Relaxed point defects in Zr8C5 (R-3m)

Each is one defect in a periodic cell, named by the atoms that it adds and removes. Nearby atoms may have rearranged, and its site needn't be the most stable one. Unless it was free, the lattice is the bulk crystal's, which may come from another functional.

One interstitial He atom (C20HeZr32), relaxed in r2SCAN with the lattice free:
53
Lattice="6.6685 3.8501 -5.4576 6.6685 -3.8501 5.4576 0 -7.7001 -5.4576" pbc="T T T"
C 6.673 -3.85 -10.894
Zr 8.301 -4.785 -9.461
Zr 6.677 -1.973 -9.461
Zr 5.089 -4.765 -9.431
C 6.68 -5.769 -8.162
C 10.003 -5.781 -8.174
C 5.015 -2.885 -8.162
C 8.339 -2.888 -8.164
C 6.666 0 -8.174
C 3.335 -5.778 -8.12
Zr 6.68 -3.846 -6.904
C 6.665 -7.7 -5.436
C 3.335 -1.932 -5.436
C 10.003 -1.927 -5.445
Zr 5.037 -8.636 -4.003
Zr 8.249 -8.615 -3.974
Zr 3.335 -5.778 -3.953
Zr 6.661 -5.823 -4.003
Zr 10.003 -5.788 -3.963
Zr 1.711 -2.874 -4.003
Zr 4.959 -2.874 -4.003
Zr 8.373 -2.869 -4.029
Zr 11.633 -2.869 -4.029
Zr 3.335 -0.103 -3.974
Zr 6.66 0.003 -3.963
Zr 10.003 -0.045 -4.029
C 6.658 -9.619 -2.704
C 4.999 -6.738 -2.706
C 8.323 -6.735 -2.704
C 3.335 -3.856 -2.706
C 6.673 -3.851 -2.716
C 10.003 -3.862 -2.744
C 1.67 -0.979 -2.704
C 5 -0.979 -2.704
C 8.328 -0.96 -2.744
Zr 10.003 -1.927 -1.535
Zr 3.335 -7.656 -1.412
Zr 6.658 -7.696 -1.446
Zr 10.003 -7.653 -1.407
Zr 1.708 -4.838 -1.412
Zr 4.962 -4.838 -1.412
Zr 8.381 -4.833 -1.416
Zr 11.626 -4.833 -1.416
Zr 3.335 -1.94 -1.446
Zr 6.676 -1.88 -1.416
Zr 5.045 0.935 -1.407
Zr 8.298 0.93 -1.416
He 10.003 -1.927 0.412
Zr 6.678 -3.847 1.494
C 5.01 -4.81 2.714
Zr 6.662 -5.73 4.042
Zr 5.04 -2.92 4.042
Zr 8.294 -2.915 4.05
